Relaxed structures from a DFT study of W(NtBu)2(NMe2)2 adsorbed on Ru(0001), with a quarter layer of O in hcp hollows (2×2)

They can include metastable forms and reference structures, such as a clean host or a free molecule. Learned potentials proposed many of the starting structures, and made any amorphous part.

A slab (C12H30N4O7Ru112W), relaxed in r2SCAN+rVV10 with the first 56 atoms held:
166
Lattice="14.2712 0 0 -7.1356 12.3592 0 0 0 31" pbc="T T F"
Ru 4.077 0.589 5
Ru 11.213 0.589 5
Ru -0.51 1.471 5
Ru 6.626 1.471 5
Ru 2.039 2.354 5
Ru 9.174 2.354 5
Ru 4.587 3.237 5
Ru 11.723 3.237 5
Ru 0 4.12 5
Ru 7.136 4.12 5
Ru 2.548 5.003 5
Ru 9.684 5.003 5
Ru -2.039 5.885 5
Ru 5.097 5.885 5
Ru 0.51 6.768 5
Ru 7.645 6.768 5
Ru -4.077 7.651 5
Ru 3.058 7.651 5
Ru -1.529 8.534 5
Ru 5.607 8.534 5
Ru 1.019 9.416 5
Ru 8.155 9.416 5
Ru -3.568 10.299 5
Ru 3.568 10.299 5
Ru -1.019 11.182 5
Ru 6.116 11.182 5
Ru -5.606 12.065 5
Ru 1.529 12.065 5
Ru 5.606 0.294 7.126
Ru 12.742 0.294 7.126
Ru 1.019 1.177 7.126
Ru 8.155 1.177 7.126
Ru 3.568 2.06 7.126
Ru 10.703 2.06 7.126
Ru -1.019 2.943 7.126
Ru 6.116 2.943 7.126
Ru 1.529 3.825 7.126
Ru 8.665 3.825 7.126
Ru 4.077 4.708 7.126
Ru 11.213 4.708 7.126
Ru -0.51 5.591 7.126
Ru 6.626 5.591 7.126
Ru 2.039 6.474 7.126
Ru 9.174 6.474 7.126
Ru -2.549 7.357 7.126
Ru 4.587 7.357 7.126
Ru 0 8.239 7.126
Ru 7.136 8.239 7.126
Ru -4.587 9.122 7.126
Ru 2.548 9.122 7.126
Ru -2.039 10.005 7.126
Ru 5.097 10.005 7.126
Ru 0.51 10.888 7.126
Ru 7.645 10.888 7.126
Ru -4.077 11.771 7.126
Ru 3.058 11.771 7.126
Ru 4.047 0.592 9.18
Ru 9.168 2.342 9.244
Ru 0.003 4.122 9.212
Ru 5.098 5.877 9.218
Ru -4.076 7.652 9.221
Ru 1.017 9.426 9.244
Ru 6.12 11.176 9.21
Ru 11.236 0.611 9.269
Ru -0.529 1.477 9.269
Ru 6.667 1.483 9.251
Ru 2.041 2.378 9.257
Ru 4.574 3.244 9.267
Ru 11.742 3.217 9.267
Ru 7.136 4.12 9.291
Ru 2.555 4.975 9.278
Ru 9.656 5.007 9.273
Ru -2.025 5.907 9.28
Ru 7.655 6.736 9.277
Ru 0.478 6.771 9.275
Ru 3.084 7.663 9.264
Ru -1.532 8.527 9.29
Ru 5.584 8.534 9.269
Ru 8.171 9.433 9.278
Ru -3.584 10.295 9.268
Ru 3.579 10.265 9.267
Ru -0.986 11.152 9.251
Ru -5.614 12.037 9.257
Ru 1.491 12.071 9.315
Ru 5.592 0.295 11.175
Ru 1.028 1.175 11.264
Ru 3.536 2.102 11.324
Ru 10.83 2.065 11.339
Ru 11.214 4.709 11.271
Ru 2.038 6.471 11.269
Ru 7.138 8.232 11.273
Ru 2.66 9.069 11.34
Ru 5.064 9.924 11.349
Ru -4.122 11.743 11.322
Ru 3.102 11.761 11.286
Ru 12.742 0.381 11.353
Ru -1.063 2.877 11.369
Ru 6.066 2.888 11.393
Ru 1.621 3.802 11.366
Ru 8.648 3.913 11.358
Ru 4.016 4.648 11.358
Ru 6.717 5.571 11.371
Ru -0.538 5.682 11.371
Ru 9.111 6.397 11.369
Ru -2.46 7.341 11.372
Ru 4.565 7.438 11.365
Ru -0.053 8.163 11.357
Ru -4.626 9.196 11.36
Ru -2.067 10.069 11.392
Ru 7.739 10.872 11.366
Ru 8.111 1.098 11.484
Ru 0.496 10.978 11.482
O 9.27 2.412 12.506
O 0.014 4.126 12.499
O 5.096 5.884 12.503
O -4.085 7.641 12.501
O 1.082 9.326 12.506
O 6.126 11.176 12.504
O 4.214 0.56 12.711
H 10.508 0.295 13.2
H 3.021 10.822 13.212
N 0.614 12.241 13.429
N 5.824 2.456 13.603
N -2.135 10.558 13.599
W 5.878 0.237 13.814
H 3.688 2.508 13.83
H -4.14 11.297 13.811
C 3.047 11.77 13.786
H 7.876 2.868 13.964
H 4.508 4.075 13.994
H -0.381 9.416 13.966
H -3.956 9.54 13.991
C 4.586 3.003 14.199
H 6.784 4.243 14.178
H -1.905 8.543 14.178
C -3.489 10.51 14.19
C 6.9 3.163 14.324
C -1.397 9.504 14.325
H 3.853 11.622 14.508
C 1.711 12.031 14.455
H 9.364 1.761 14.764
H 1.404 9.901 14.77
C 9.018 0.906 15.341
H 4.629 2.872 15.286
H -3.408 10.627 15.277
C 1.409 10.824 15.346
H 6.836 2.957 15.399
H -1.384 9.721 15.398
N 5.628 0.279 15.557
H 8.085 1.155 15.841
H 0.454 10.947 15.85
H 9.767 0.683 16.104
H 2.191 10.75 16.104
H -4.057 12.3 16.403
H 3.459 1.662 16.485
C 5.151 0.361 16.926
C 3.653 0.693 16.942
H 5.777 2.427 17.218
H -2.328 10.58 17.17
H -0.7 11.106 17.632
C -1.755 11.38 17.638
H 6.994 1.229 17.694
C 5.926 1.45 17.677
H 3.298 0.724 17.974
H 5.57 1.501 18.708
H -2.079 11.467 18.677

A slab (C12H30N4O7Ru112W), relaxed in r2SCAN+rVV10 with the first 56 atoms held:
166
Lattice="14.2712 0 0 -7.1356 12.3592 0 0 0 31" pbc="T T F"
Ru 4.077 0.589 5
Ru 11.213 0.589 5
Ru -0.51 1.471 5
Ru 6.626 1.471 5
Ru 2.039 2.354 5
Ru 9.174 2.354 5
Ru 4.587 3.237 5
Ru 11.723 3.237 5
Ru 0 4.12 5
Ru 7.136 4.12 5
Ru 2.548 5.003 5
Ru 9.684 5.003 5
Ru -2.039 5.885 5
Ru 5.097 5.885 5
Ru 0.51 6.768 5
Ru 7.645 6.768 5
Ru -4.077 7.651 5
Ru 3.058 7.651 5
Ru -1.529 8.534 5
Ru 5.607 8.534 5
Ru 1.019 9.416 5
Ru 8.155 9.416 5
Ru -3.568 10.299 5
Ru 3.568 10.299 5
Ru -1.019 11.182 5
Ru 6.116 11.182 5
Ru -5.606 12.065 5
Ru 1.529 12.065 5
Ru 5.606 0.294 7.126
Ru 12.742 0.294 7.126
Ru 1.019 1.177 7.126
Ru 8.155 1.177 7.126
Ru 3.568 2.06 7.126
Ru 10.703 2.06 7.126
Ru -1.019 2.943 7.126
Ru 6.116 2.943 7.126
Ru 1.529 3.825 7.126
Ru 8.665 3.825 7.126
Ru 4.077 4.708 7.126
Ru 11.213 4.708 7.126
Ru -0.51 5.591 7.126
Ru 6.626 5.591 7.126
Ru 2.039 6.474 7.126
Ru 9.174 6.474 7.126
Ru -2.549 7.357 7.126
Ru 4.587 7.357 7.126
Ru 0 8.239 7.126
Ru 7.136 8.239 7.126
Ru -4.587 9.122 7.126
Ru 2.548 9.122 7.126
Ru -2.039 10.005 7.126
Ru 5.097 10.005 7.126
Ru 0.51 10.888 7.126
Ru 7.645 10.888 7.126
Ru -4.077 11.771 7.126
Ru 3.058 11.771 7.126
Ru 4.099 0.61 9.18
Ru 9.177 2.347 9.213
Ru 0.002 4.115 9.22
Ru 5.093 5.881 9.209
Ru -4.082 7.66 9.243
Ru 1.014 9.415 9.218
Ru 6.126 11.177 9.244
Ru 11.231 0.611 9.274
Ru -0.512 1.474 9.291
Ru 6.646 1.452 9.257
Ru 2.043 2.364 9.267
Ru 11.736 3.21 9.28
Ru 4.567 3.254 9.258
Ru 7.15 4.13 9.27
Ru 2.555 4.976 9.277
Ru 9.659 4.992 9.267
Ru -2.022 5.905 9.273
Ru 7.654 6.733 9.269
Ru 0.478 6.774 9.278
Ru 3.068 7.666 9.269
Ru -1.528 8.529 9.291
Ru 5.572 8.537 9.267
Ru 8.178 9.443 9.313
Ru -3.578 10.255 9.255
Ru 3.564 10.267 9.263
Ru -1.008 11.187 9.267
Ru -5.649 12.048 9.253
Ru 1.502 12.071 9.279
Ru -4.064 11.786 11.175
Ru 5.664 0.298 11.327
Ru 3.567 2.11 11.322
Ru 6.109 2.931 11.264
Ru 11.213 4.704 11.271
Ru 9.119 6.363 11.338
Ru 2.031 6.471 11.273
Ru 4.534 7.424 11.349
Ru 7.105 8.203 11.285
Ru 5 9.937 11.337
Ru 3.056 11.768 11.268
Ru 12.702 0.378 11.358
Ru 8.093 1.112 11.364
Ru 1.089 1.165 11.394
Ru 10.802 2.037 11.372
Ru -1.072 2.876 11.37
Ru 1.62 3.819 11.361
Ru 8.631 3.895 11.37
Ru 4.022 4.639 11.364
Ru 6.707 5.545 11.354
Ru -0.543 5.684 11.369
Ru -2.459 7.325 11.36
Ru -0.059 8.173 11.369
Ru 2.635 9.099 11.366
Ru -2.061 10.071 11.394
Ru 0.489 10.971 11.36
Ru -4.632 9.198 11.481
Ru 7.732 10.853 11.482
O 9.176 2.336 12.5
O 0 4.129 12.5
O 5.092 5.878 12.505
O -4.073 7.537 12.506
O 1.022 9.416 12.502
O 6.008 11.173 12.506
O 3.987 0.481 12.714
H 7.743 7.525 13.202
H 6.333 8.748 13.206
N -5.507 10.123 13.428
N 1.547 0.982 13.601
N -2.313 10.497 13.604
H 3.193 2.346 13.812
C 7.139 8.251 13.784
W -4.261 11.562 13.815
H -1.197 12.318 13.83
H 13.951 0.038 13.966
H 1.58 3.069 13.99
H -2.986 8.515 13.966
H -0.253 10.823 13.997
H -0.311 1.794 14.178
C 2.184 2.179 14.19
H -1.249 8.77 14.18
C -1.22 11.293 14.2
C 0.265 0.873 14.325
C -2.242 9.211 14.326
H 6.604 7.631 14.506
C 8.032 9.278 14.453
H 9.582 7.785 14.764
H 6.34 10.609 14.768
H 2.244 2.052 15.277
C 9.014 8.512 15.341
C 7.138 10.143 15.343
H -1.355 11.324 15.287
H 0.445 0.753 15.399
H -2.387 9.371 15.4
N -4.102 11.756 15.559
H -4.576 9.194 15.843
H 7.722 10.91 15.847
H 8.444 7.974 16.103
H 6.683 9.504 16.103
H 4.009 1.778 16.413
H 5.312 0.591 16.482
C 4.377 0.902 16.946
C -3.793 12.129 16.928
H 1.658 1.133 17.171
H -2.313 10.556 17.22
C 2.067 0.238 17.64
H -5.832 11.818 17.633
H -3.958 10.097 17.696
C -3.235 10.913 17.679
H 4.586 1.19 17.978
H 2.302 0.476 18.679
H -3.015 11.196 18.71

A slab (C12H30N4O7Ru112W), relaxed in r2SCAN+rVV10 with the first 56 atoms held:
166
Lattice="14.2712 0 0 -7.1356 12.3592 0 0 0 31" pbc="T T F"
Ru 4.077 0.589 5
Ru 11.213 0.589 5
Ru -0.51 1.471 5
Ru 6.626 1.471 5
Ru 2.039 2.354 5
Ru 9.174 2.354 5
Ru 4.587 3.237 5
Ru 11.723 3.237 5
Ru 0 4.12 5
Ru 7.136 4.12 5
Ru 2.548 5.003 5
Ru 9.684 5.003 5
Ru -2.039 5.885 5
Ru 5.097 5.885 5
Ru 0.51 6.768 5
Ru 7.645 6.768 5
Ru -4.077 7.651 5
Ru 3.058 7.651 5
Ru -1.529 8.534 5
Ru 5.607 8.534 5
Ru 1.019 9.416 5
Ru 8.155 9.416 5
Ru -3.568 10.299 5
Ru 3.568 10.299 5
Ru -1.019 11.182 5
Ru 6.116 11.182 5
Ru -5.606 12.065 5
Ru 1.529 12.065 5
Ru 5.606 0.294 7.126
Ru 12.742 0.294 7.126
Ru 1.019 1.177 7.126
Ru 8.155 1.177 7.126
Ru 3.568 2.06 7.126
Ru 10.703 2.06 7.126
Ru -1.019 2.943 7.126
Ru 6.116 2.943 7.126
Ru 1.529 3.825 7.126
Ru 8.665 3.825 7.126
Ru 4.077 4.708 7.126
Ru 11.213 4.708 7.126
Ru -0.51 5.591 7.126
Ru 6.626 5.591 7.126
Ru 2.039 6.474 7.126
Ru 9.174 6.474 7.126
Ru -2.549 7.357 7.126
Ru 4.587 7.357 7.126
Ru 0 8.239 7.126
Ru 7.136 8.239 7.126
Ru -4.587 9.122 7.126
Ru 2.548 9.122 7.126
Ru -2.039 10.005 7.126
Ru 5.097 10.005 7.126
Ru 0.51 10.888 7.126
Ru 7.645 10.888 7.126
Ru -4.077 11.771 7.126
Ru 3.058 11.771 7.126
Ru 4.079 0.591 9.219
Ru 6.64 1.449 9.249
Ru 9.173 2.345 9.23
Ru -0.003 4.113 9.214
Ru 5.101 5.885 9.219
Ru -4.077 7.649 9.216
Ru 5.582 8.543 9.248
Ru 6.111 11.175 9.23
Ru 11.209 0.581 9.296
Ru -0.536 1.473 9.264
Ru 2.053 2.374 9.27
Ru 4.553 3.245 9.266
Ru 11.73 3.208 9.262
Ru 7.156 4.147 9.262
Ru 2.554 4.973 9.275
Ru 9.657 5.009 9.27
Ru -2.025 5.9 9.268
Ru 7.658 6.74 9.265
Ru 0.48 6.759 9.257
Ru 3.077 7.673 9.256
Ru -1.533 8.503 9.256
Ru 1.027 9.423 9.258
Ru 8.181 9.439 9.267
Ru -3.593 10.303 9.275
Ru 3.549 10.291 9.308
Ru -0.998 11.204 9.256
Ru -5.596 12.035 9.267
Ru 1.527 12.046 9.31
Ru 5.646 0.33 11.309
Ru 1.023 1.175 11.264
Ru 8.088 1.156 11.337
Ru -1.071 2.881 11.34
Ru 6.11 2.961 11.252
Ru 11.21 4.706 11.264
Ru 2.035 6.466 11.266
Ru 4.615 7.395 11.307
Ru -0.092 8.131 11.313
Ru 7.152 8.237 11.253
Ru 5.087 9.934 11.335
Ru -2.043 10.002 11.265
Ru 12.732 0.374 11.354
Ru 10.794 2.057 11.355
Ru 3.527 2.154 11.371
Ru 1.615 3.804 11.372
Ru 8.634 3.929 11.364
Ru 4.019 4.631 11.365
Ru 6.73 5.571 11.37
Ru -0.544 5.662 11.364
Ru 9.12 6.41 11.368
Ru -2.467 7.333 11.365
Ru -4.614 9.204 11.371
Ru 7.762 10.866 11.368
Ru -4.14 11.709 11.363
Ru 2.717 9.027 11.508
Ru 0.393 11.039 11.509
Ru 3.064 11.777 11.502
O 4.058 0.596 12.516
O 9.162 2.382 12.498
O -0.009 4.111 12.507
O 5.104 5.864 12.513
O -4.072 7.648 12.511
O 6.152 11.168 12.497
O 0.932 9.312 12.555
H 2.9 6.557 13.634
H -2.073 10.849 13.621
H 12.689 0.906 13.693
H 11.342 2.086 13.686
N 3.05 8.675 13.675
N -0.001 11.315 13.679
H 1.339 7.413 13.838
N 3.097 11.814 13.775
H 7.729 0.974 13.911
H -0.995 9.438 13.865
H 4.96 9.555 13.91
H 5.972 0.697 13.993
H 4.942 7.777 13.992
W 1.894 10.421 14.005
C 2.399 7.425 14.097
C -1.144 10.492 14.101
C 6.954 0.293 14.259
C 11.872 1.337 14.28
C 4.399 8.69 14.258
C 10.937 0.273 14.829
H 9.367 1.745 15.079
H 12.334 1.869 15.116
H 5.468 11.277 15.111
H 2.488 7.301 15.183
H -1.294 10.586 15.184
H 7.013 0.226 15.353
H 4.323 8.739 15.351
C 9.897 1.006 15.681
N 1.661 10.139 15.723
C 4.658 11.71 15.7
H 9.182 0.31 16.111
H 4.059 10.912 16.132
H 0.63 7.757 16.428
H 10.405 1.531 16.493
H -0.651 8.969 16.523
H 5.102 12.292 16.511
C 0.262 8.611 16.997
C 1.319 9.72 17.063
H 2.986 8.332 17.24
H -0.115 11.329 17.351
C 2.568 9.185 17.776
C 0.762 10.912 17.85
H 3.334 9.956 17.86
H 0.014 8.272 18.005
H 1.511 11.697 17.954
H 2.301 8.858 18.783
H 0.465 10.587 18.849

The free adsorbate (C12H30N4W), relaxed in r2SCAN+rVV10:
47
C12H30N4W
W 0.254 0.301 -0.671
C -2.684 -1.589 0.844
C -1.693 -2.141 -0.186
C -2.457 -2.721 -1.383
C -0.823 -3.229 0.452
N -0.848 -1.079 -0.655
H -3.29 -0.799 0.398
H -2.146 -1.169 1.694
H -3.348 -2.379 1.204
H -1.758 -3.101 -2.13
H -3.106 -3.54 -1.066
H -3.072 -1.95 -1.849
H -0.269 -2.819 1.298
H -0.104 -3.611 -0.275
H -1.439 -4.059 0.804
C 0.894 -0.204 3.039
C 0.883 1.145 2.314
C -0.3 1.991 2.8
C 2.199 1.887 2.577
N 0.753 0.936 0.899
H -0.042 -0.735 2.856
H 1.715 -0.822 2.673
H 1.012 -0.065 4.116
H -0.322 2.947 2.275
H -1.238 1.47 2.603
H -0.222 2.184 3.872
H 3.044 1.292 2.227
H 2.328 2.078 3.645
H 2.207 2.842 2.049
C 3.199 0.295 -1.37
N 1.885 -0.274 -1.603
C 1.924 -1.318 -2.61
H 3.154 1.053 -0.59
H 3.911 -0.483 -1.06
H 3.596 0.76 -2.283
H 0.938 -1.76 -2.741
H 2.626 -2.112 -2.319
H 2.258 -0.922 -3.579
C -0.379 3.166 -1.4
N -0.665 1.76 -1.613
C -1.704 1.569 -2.606
H 0.374 3.29 -0.624
H -1.286 3.705 -1.093
H -0.01 3.639 -2.32
H -1.928 0.51 -2.727
H -1.399 1.973 -3.581
H -2.626 2.088 -2.309

A slab (C12H30N4O7Ru112W), relaxed in rev-vdW-DF2 with the first 56 atoms held:
166
Lattice="14.3468 0 0 -7.1734 12.4247 0 0 0 31.1643" pbc="T T F"
Ru 4.099 0.592 5.027
Ru 11.272 0.592 5.027
Ru -0.513 1.479 5.027
Ru 6.661 1.479 5.027
Ru 2.05 2.366 5.027
Ru 9.223 2.366 5.027
Ru 4.611 3.254 5.027
Ru 11.785 3.254 5.027
Ru 0 4.142 5.027
Ru 7.174 4.142 5.027
Ru 2.562 5.029 5.027
Ru 9.735 5.029 5.027
Ru -2.05 5.916 5.027
Ru 5.124 5.916 5.027
Ru 0.513 6.804 5.027
Ru 7.686 6.804 5.027
Ru -4.099 7.692 5.027
Ru 3.074 7.692 5.027
Ru -1.537 8.579 5.027
Ru 5.637 8.579 5.027
Ru 1.024 9.466 5.027
Ru 8.198 9.466 5.027
Ru -3.587 10.354 5.027
Ru 3.587 10.354 5.027
Ru -1.024 11.241 5.027
Ru 6.148 11.241 5.027
Ru -5.636 12.129 5.027
Ru 1.537 12.129 5.027
Ru 5.636 0.296 7.164
Ru 12.809 0.296 7.164
Ru 1.024 1.183 7.164
Ru 8.198 1.183 7.164
Ru 3.587 2.071 7.164
Ru 10.76 2.071 7.164
Ru -1.024 2.959 7.164
Ru 6.148 2.959 7.164
Ru 1.537 3.845 7.164
Ru 8.711 3.845 7.164
Ru 4.099 4.733 7.164
Ru 11.272 4.733 7.164
Ru -0.513 5.621 7.164
Ru 6.661 5.621 7.164
Ru 2.05 6.508 7.164
Ru 9.223 6.508 7.164
Ru -2.562 7.396 7.164
Ru 4.611 7.396 7.164
Ru 0 8.283 7.164
Ru 7.174 8.283 7.164
Ru -4.611 9.17 7.164
Ru 2.561 9.17 7.164
Ru -2.05 10.058 7.164
Ru 5.124 10.058 7.164
Ru 0.513 10.946 7.164
Ru 7.686 10.946 7.164
Ru -4.099 11.833 7.164
Ru 3.074 11.833 7.164
Ru 4.121 0.615 9.229
Ru 11.289 0.613 9.321
Ru -0.513 1.481 9.339
Ru 6.68 1.462 9.304
Ru 2.052 2.375 9.316
Ru 9.225 2.36 9.264
Ru 11.798 3.229 9.326
Ru 4.593 3.271 9.305
Ru 0.001 4.137 9.27
Ru 7.186 4.151 9.318
Ru 2.568 5.004 9.323
Ru 9.711 5.018 9.314
Ru -2.034 5.935 9.319
Ru 5.12 5.912 9.26
Ru 0.482 6.809 9.325
Ru 7.694 6.77 9.316
Ru -4.104 7.702 9.293
Ru 3.083 7.705 9.315
Ru -1.537 8.577 9.338
Ru 5.603 8.582 9.314
Ru 1.019 9.466 9.268
Ru -3.596 10.308 9.305
Ru 3.583 10.323 9.31
Ru -1.015 11.244 9.315
Ru 6.16 11.236 9.293
Ru -5.68 12.113 9.303
Ru 1.512 12.135 9.325
Ru 8.222 9.492 9.364
Ru -4.084 11.851 11.235
Ru 6.141 2.946 11.327
Ru 11.272 4.729 11.332
Ru 2.042 6.505 11.334
Ru 7.141 8.245 11.347
Ru 3.072 11.83 11.33
Ru 5.684 0.302 11.381
Ru 12.768 0.378 11.416
Ru 8.138 1.119 11.422
Ru 10.854 2.049 11.43
Ru 3.59 2.113 11.377
Ru -1.077 2.893 11.429
Ru 1.624 3.841 11.417
Ru 8.678 3.913 11.429
Ru 4.043 4.667 11.423
Ru 6.739 5.575 11.412
Ru -0.545 5.709 11.428
Ru 9.171 6.4 11.397
Ru -2.474 7.364 11.417
Ru 4.558 7.46 11.408
Ru -0.058 8.218 11.427
Ru 2.645 9.148 11.425
Ru 5.028 9.993 11.396
Ru 0.494 11.026 11.416
Ru 1.094 1.171 11.463
Ru -4.658 9.244 11.548
Ru -2.073 10.124 11.462
Ru 7.77 10.909 11.548
O 9.224 2.349 12.567
O -0.001 4.15 12.568
O 5.118 5.908 12.573
O -4.089 7.574 12.575
O 1.026 9.465 12.569
O 6.035 11.237 12.574
O 4.003 0.478 12.787
H 7.779 7.548 13.259
H 6.354 8.784 13.261
N -5.546 10.163 13.481
N 1.545 0.983 13.678
N -2.323 10.542 13.678
C 7.17 8.285 13.841
H 3.201 2.352 13.879
W -4.289 11.613 13.883
H -1.202 12.375 13.88
H 14.015 0.032 14.044
H -3 8.549 14.042
H 1.579 3.08 14.072
H -0.253 10.871 14.075
H -0.325 1.801 14.253
C 2.188 2.182 14.268
H -1.25 8.806 14.251
C -1.227 11.348 14.269
C 0.258 0.875 14.403
C -2.249 9.252 14.402
C 8.065 9.315 14.511
H 6.629 7.658 14.567
H 9.626 7.815 14.824
H 6.361 10.649 14.826
H 2.256 2.052 15.362
C 9.051 8.546 15.403
C 7.166 10.182 15.405
H -1.367 11.397 15.363
H 0.438 0.758 15.485
H -2.39 9.412 15.484
N -4.132 11.795 15.641
H -4.613 9.234 15.913
H 7.751 10.955 15.914
H 8.476 8.001 16.168
H 6.708 9.536 16.17
H 5.297 0.621 16.546
H 3.953 1.783 16.551
C 4.359 0.893 17.047
C -3.821 12.153 17.018
H 1.61 1.033 17.288
H -2.278 10.619 17.285
C 2.064 0.148 17.752
H -3.918 10.091 17.751
C -3.22 10.939 17.75
H -5.847 11.758 17.755
H 4.589 1.156 18.091
H 2.306 0.396 18.796
H -3.01 11.211 18.795

A slab (C12H30N4O7Ru112W), relaxed in vdW-DF2 with the first 56 atoms held:
166
Lattice="14.7878 0 0 -7.3939 12.8066 0 0 0 32.1222" pbc="T T F"
Ru 4.225 0.61 5.181
Ru 11.619 0.61 5.181
Ru -0.529 1.524 5.181
Ru 6.866 1.524 5.181
Ru 2.113 2.439 5.181
Ru 9.506 2.439 5.181
Ru 4.753 3.354 5.181
Ru 12.147 3.354 5.181
Ru 0 4.269 5.181
Ru 7.394 4.269 5.181
Ru 2.64 5.184 5.181
Ru 10.035 5.184 5.181
Ru -2.113 6.098 5.181
Ru 5.282 6.098 5.181
Ru 0.528 7.013 5.181
Ru 7.922 7.013 5.181
Ru -4.225 7.928 5.181
Ru 3.169 7.928 5.181
Ru -1.584 8.843 5.181
Ru 5.81 8.843 5.181
Ru 1.056 9.757 5.181
Ru 8.45 9.757 5.181
Ru -3.697 10.672 5.181
Ru 3.697 10.672 5.181
Ru -1.056 11.587 5.181
Ru 6.337 11.587 5.181
Ru -5.809 12.502 5.181
Ru 1.584 12.502 5.181
Ru 5.809 0.305 7.384
Ru 13.203 0.305 7.384
Ru 1.056 1.22 7.384
Ru 8.45 1.22 7.384
Ru 3.697 2.135 7.384
Ru 11.09 2.135 7.384
Ru -1.056 3.05 7.384
Ru 6.337 3.05 7.384
Ru 1.584 3.963 7.384
Ru 8.979 3.963 7.384
Ru 4.225 4.878 7.384
Ru 11.619 4.878 7.384
Ru -0.528 5.793 7.384
Ru 6.866 5.793 7.384
Ru 2.113 6.708 7.384
Ru 9.506 6.708 7.384
Ru -2.641 7.623 7.384
Ru 4.753 7.623 7.384
Ru 0 8.537 7.384
Ru 7.394 8.537 7.384
Ru -4.753 9.452 7.384
Ru 2.64 9.452 7.384
Ru -2.113 10.367 7.384
Ru 5.282 10.367 7.384
Ru 0.528 11.282 7.384
Ru 7.922 11.282 7.384
Ru -4.225 12.197 7.384
Ru 3.169 12.197 7.384
Ru 4.228 0.614 9.531
Ru 9.507 2.438 9.543
Ru -0.001 4.265 9.547
Ru 5.279 6.096 9.543
Ru 1.05 9.755 9.546
Ru 6.334 11.585 9.547
Ru 11.641 0.637 9.613
Ru -0.529 1.528 9.641
Ru 6.88 1.501 9.602
Ru 2.115 2.444 9.619
Ru 12.162 3.322 9.617
Ru 4.725 3.365 9.606
Ru 7.411 4.289 9.61
Ru 2.65 5.152 9.612
Ru 10.001 5.184 9.613
Ru -2.094 6.124 9.614
Ru 0.489 7.024 9.615
Ru 7.929 6.976 9.613
Ru -4.228 7.925 9.55
Ru 3.186 7.948 9.609
Ru -1.585 8.842 9.638
Ru 5.773 8.843 9.608
Ru 8.465 9.771 9.601
Ru 3.702 10.636 9.606
Ru -3.71 10.659 9.604
Ru -1.05 11.592 9.616
Ru -5.821 12.487 9.6
Ru 1.555 12.51 9.61
Ru 6.333 3.044 11.672
Ru 11.617 4.878 11.677
Ru 2.107 6.707 11.674
Ru 7.386 8.528 11.675
Ru 8.01 11.247 11.749
Ru -4.287 12.126 11.687
Ru 3.169 12.195 11.671
Ru 5.904 0.31 11.756
Ru 13.161 0.403 11.775
Ru 8.377 1.145 11.776
Ru 1.124 1.181 11.832
Ru 11.199 2.111 11.785
Ru 3.685 2.222 11.762
Ru -1.125 2.977 11.788
Ru 1.687 3.957 11.771
Ru 8.941 4.053 11.786
Ru 4.158 4.792 11.78
Ru 6.964 5.764 11.787
Ru -0.569 5.903 11.782
Ru 9.425 6.61 11.778
Ru -2.545 7.596 11.778
Ru 4.712 7.711 11.781
Ru -0.066 8.461 11.784
Ru 2.747 9.427 11.78
Ru -4.802 9.532 11.764
Ru 5.195 10.276 11.767
Ru -2.144 10.44 11.83
Ru 0.509 11.383 11.764
O 9.506 2.426 12.911
O -0.002 4.281 12.905
O 5.27 6.088 12.915
O -4.25 7.907 12.897
O 1.062 9.756 12.903
O 6.319 11.565 12.88
O 4.175 0.546 13.037
N -2.353 10.895 14.228
N 1.606 0.938 14.25
H 7.63 8.905 14.259
H 3.093 2.492 14.385
H -1.12 12.659 14.376
H 1.412 3.064 14.496
H -0.227 11.123 14.453
H -3.131 8.937 14.588
H -1.366 9.066 14.73
C -1.147 11.635 14.743
W -4.232 12.115 14.689
H 7.26 12.563 14.658
H -0.394 1.508 14.759
C 2.101 2.261 14.77
C -2.32 9.567 14.928
H 6.749 10.284 14.939
C 0.31 0.694 14.969
N -5.339 10.766 15.123
C 7.367 9.423 15.19
H 9.772 8.052 15.345
H 6.78 8.732 15.801
H -1.181 11.67 15.836
H 2.162 2.226 15.861
C 8.654 9.842 15.948
H -2.406 9.709 16.012
H 0.481 0.671 16.053
N 3.766 0.032 16.205
C 9.481 8.565 16.262
H -4.409 8.811 16.833
H 6.118 1.142 16.95
H 4.857 2.383 16.925
H 8.87 7.885 16.86
H 7.668 11.431 17.097
C 8.26 10.534 17.281
C 5.235 1.517 17.472
C 4.142 0.416 17.563
H -5.635 10.813 17.843
H -1.809 11.589 17.844
H 2.533 1.882 17.857
H 7.668 9.849 17.893
H 2.099 0.236 18.344
C 2.905 0.97 18.324
C -2.704 11.984 18.326
H -3.454 11.192 18.365
H 5.535 1.839 18.472
H -2.444 12.265 19.349
H 3.185 1.206 19.354
